Relaxed structures: R3m RbIO3(11-20) on F-43m ZnSe(110)

3 cells of RbIO3(11-20) on 4 of ZnSe(110), with [0001] along [1-10]; the film is strained by +3.2% and +3.0% in the plane and −1.9% along its normal. The learned potential PET-MAD placed the film on the substrate, for up to three pairs of terminations. DFT then relaxed up to 6 Å on each side of the interface, with the rest of the substrate held and the rest of the film rigid, and the same atoms of each slab alone.

The interface (18 I, 54 O, 18 Rb, 40 Se and 40 Zn atoms), relaxed in r2SCAN+rVV10:
170
Lattice="7.9828 0 0 0 11.2894 0 0 0 51.2" pbc="T T F"
Se 3.988 4.357 6.714
Se 7.98 4.357 6.714
Se 3.988 10.001 6.714
Se 7.98 10.001 6.714
Zn 1.991 3.236 7.346
Zn 5.983 3.236 7.346
Zn 1.991 8.88 7.346
Zn 5.983 8.88 7.346
Zn 0.001 5.633 8.783
Zn 3.992 5.633 8.783
Zn 0.001 11.277 8.783
Zn 3.992 11.277 8.783
Se 1.995 1.408 8.884
Se 5.987 1.408 8.884
Se 1.995 7.052 8.884
Se 5.987 7.052 8.884
Se 0.001 4.252 10.838
Se 3.992 4.252 10.838
Se 0.001 9.897 10.838
Se 3.992 9.897 10.838
Zn 1.997 2.833 10.882
Zn 5.989 2.833 10.882
Zn 1.997 8.478 10.882
Zn 5.989 8.478 10.882
Zn 0 0 12.852
Zn 3.991 0 12.852
Se 1.996 1.411 12.852
Se 5.987 1.411 12.852
Zn 0 5.645 12.852
Zn 3.991 5.645 12.852
Se 1.996 7.056 12.852
Se 5.987 7.056 12.852
Zn 1.996 2.822 14.848
Zn 5.987 2.822 14.848
Se 0 4.234 14.848
Se 3.991 4.234 14.848
Zn 1.996 8.467 14.848
Zn 5.987 8.467 14.848
Se 0 9.878 14.848
Se 3.991 9.878 14.848
Zn 0 0 16.843
Zn 3.991 0 16.843
Se 1.996 1.411 16.843
Se 5.987 1.411 16.843
Zn 0 5.645 16.843
Zn 3.991 5.645 16.843
Se 1.996 7.056 16.843
Se 5.987 7.056 16.843
Zn 1.996 2.822 18.839
Zn 5.987 2.822 18.839
Se 0 4.234 18.839
Se 3.991 4.234 18.839
Zn 1.996 8.467 18.839
Zn 5.987 8.467 18.839
Se 0 9.878 18.839
Se 3.991 9.878 18.839
Zn 0.015 0.024 20.814
Zn 3.994 0.014 20.807
Se 2.005 1.437 20.837
Se 5.992 1.427 20.848
Zn 7.974 5.664 20.801
Se 5.969 7.058 20.834
Zn 3.984 5.625 20.855
Se 2 7.059 20.853
Se 7.959 4.237 22.802
Zn 6.019 8.468 22.845
Se 0.024 9.864 22.764
Se 3.999 9.87 22.806
Zn 1.97 2.816 22.881
Zn 5.955 2.812 22.886
Se 3.976 4.243 22.879
Zn 2.009 8.447 22.893
Zn 3.924 0.44 24.311
Zn 0.029 6.109 24.275
Zn 7.928 0.046 24.676
Zn 4.091 5.79 24.756
Se 1.893 1.494 24.89
Se 5.969 1.48 24.924
Se 6.035 7.242 24.923
Se 2.04 7.154 24.972
O 7.796 10.074 26.259
O 4.29 4.983 26.61
I 6.448 10.023 27.5
O 2.393 0.883 27.926
Rb 4.723 2.387 27.946
I 3.32 5.851 27.922
Rb 2.179 9.425 27.853
Rb 7.102 5.952 28.014
O 4.218 7.415 27.99
O 1.812 3.676 28.092
I 1.029 2.034 28.215
O 6.814 0.282 28.331
O 7.159 8.814 28.629
O 4.09 5.075 29.358
O 6.79 3.537 29.534
O 1.461 6.946 29.593
O 4.315 10.491 29.643
O 1.026 1.797 29.991
O 4.317 1.766 30.82
I 3.415 0.19 30.874
O 1.542 9.384 30.945
I 5.958 4.111 31.034
I 0.657 7.805 30.985
Rb 4.54 7.833 31.011
O 6.75 5.754 31.136
Rb 7.094 0.297 31.188
Rb 1.851 4.15 31.154
O 6.841 3.233 32.365
O 1.52 6.996 32.365
O 4.181 10.759 32.365
O 1.512 1.357 32.803
O 4.173 5.12 32.803
O 6.834 8.883 32.803
O 6.633 0.149 34.136
I 0.606 2.228 34.136
Rb 4.486 2.238 34.139
O 1.311 3.912 34.136
I 3.267 5.991 34.136
Rb 7.147 6.001 34.139
O 3.972 7.675 34.136
Rb 1.825 9.764 34.139
I 5.928 9.755 34.136
O 1.52 1.351 35.461
O 4.181 5.114 35.461
O 6.841 8.878 35.461
O 6.834 3.239 35.9
O 1.512 7.002 35.9
O 4.173 10.765 35.9
I 3.267 0.347 37.233
Rb 7.147 0.357 37.235
O 3.972 2.031 37.232
Rb 1.825 4.12 37.235
I 5.928 4.11 37.233
O 6.633 5.794 37.232
I 0.606 7.873 37.233
Rb 4.486 7.883 37.235
O 1.311 9.557 37.232
O 6.841 3.233 38.557
O 1.52 6.996 38.557
O 4.181 10.759 38.557
O 1.512 1.357 38.996
O 4.173 5.12 38.996
O 6.834 8.883 38.996
O 6.792 0.065 40.33
I 0.606 2.211 40.346
Rb 4.437 2.213 40.32
O 1.47 3.828 40.33
I 3.267 5.974 40.346
Rb 7.098 5.977 40.32
O 4.131 7.591 40.33
Rb 1.776 9.74 40.32
I 5.928 9.737 40.346
O 1.415 1.467 41.814
O 6.615 3.366 41.831
O 4.076 5.23 41.814
O 1.293 7.129 41.831
O 6.737 8.993 41.814
O 3.954 10.893 41.831
Rb 7.237 0.307 43.396
O 4.215 1.913 43.427
Rb 1.915 4.07 43.396
O 6.876 5.676 43.427
Rb 4.576 7.833 43.396
O 1.554 9.439 43.427
I 3.484 0.235 43.478
I 6.145 3.998 43.478
I 0.823 7.761 43.478
O 7.343 3.081 44.485
O 2.021 6.844 44.485
O 4.682 10.607 44.485

The strained slab of R3m RbIO3(11-20) alone (18 I, 54 O and 18 Rb atoms), relaxed in r2SCAN+rVV10:
90
Lattice="7.9828 0 0 0 11.2894 0 0 0 30.72" pbc="T T F"
O 2.017 1.208 6.594
O 4.678 4.97 6.595
O 7.338 8.734 6.592
O 6.91 0.018 7.648
I 0.841 2.124 7.598
O 1.589 3.781 7.649
I 3.502 5.887 7.598
O 4.249 7.545 7.647
I 6.163 9.65 7.598
Rb 4.594 2.171 7.656
Rb 7.254 5.936 7.657
Rb 1.931 9.699 7.657
O 1.316 1.493 9.228
O 6.752 3.331 9.239
O 3.977 5.257 9.228
O 1.43 7.095 9.239
O 6.638 9.018 9.226
O 4.091 10.857 9.239
I 3.298 0.308 10.701
O 4.164 1.908 10.707
I 5.959 4.072 10.701
O 6.825 5.671 10.708
I 0.637 7.835 10.702
O 1.502 9.435 10.708
Rb 7.131 0.322 10.754
Rb 1.81 4.086 10.754
Rb 4.47 7.849 10.754
O 6.862 3.228 12.042
O 1.54 6.991 12.042
O 4.201 10.754 12.042
O 1.533 1.352 12.481
O 4.194 5.115 12.481
O 6.854 8.878 12.481
O 6.653 0.144 13.814
I 0.626 2.223 13.814
Rb 4.506 2.233 13.816
O 1.331 3.907 13.814
I 3.287 5.986 13.814
Rb 7.167 5.996 13.816
O 3.992 7.67 13.814
I 5.948 9.749 13.814
Rb 1.845 9.759 13.816
O 1.54 1.346 15.139
O 4.201 5.109 15.139
O 6.862 8.872 15.139
O 6.854 3.233 15.577
O 1.533 6.996 15.577
O 4.194 10.759 15.577
I 3.287 0.341 16.91
Rb 7.167 0.351 16.913
O 3.992 2.025 16.91
Rb 1.845 4.114 16.913
I 5.948 4.104 16.91
O 6.653 5.788 16.91
I 0.626 7.868 16.91
Rb 4.506 7.877 16.913
O 1.331 9.552 16.91
O 6.862 3.228 18.235
O 1.54 6.991 18.235
O 4.201 10.754 18.235
O 1.533 1.352 18.674
O 4.194 5.115 18.674
O 6.854 8.878 18.674
O 6.812 0.059 20.008
I 0.627 2.206 20.024
Rb 4.457 2.208 19.998
O 1.49 3.822 20.008
I 3.288 5.969 20.024
Rb 7.118 5.971 19.998
O 4.151 7.586 20.008
Rb 1.797 9.734 19.998
I 5.949 9.732 20.024
O 1.435 1.462 21.491
O 6.635 3.361 21.509
O 4.096 5.225 21.491
O 1.313 7.124 21.509
O 6.757 8.988 21.491
O 3.974 10.887 21.509
Rb 7.257 0.301 23.073
O 4.236 1.908 23.105
Rb 1.935 4.064 23.073
O 6.897 5.671 23.105
Rb 4.596 7.828 23.073
O 1.575 9.434 23.105
I 3.504 0.229 23.156
I 6.165 3.992 23.156
I 0.843 7.755 23.156
O 7.363 3.076 24.163
O 2.042 6.839 24.163
O 4.702 10.602 24.163
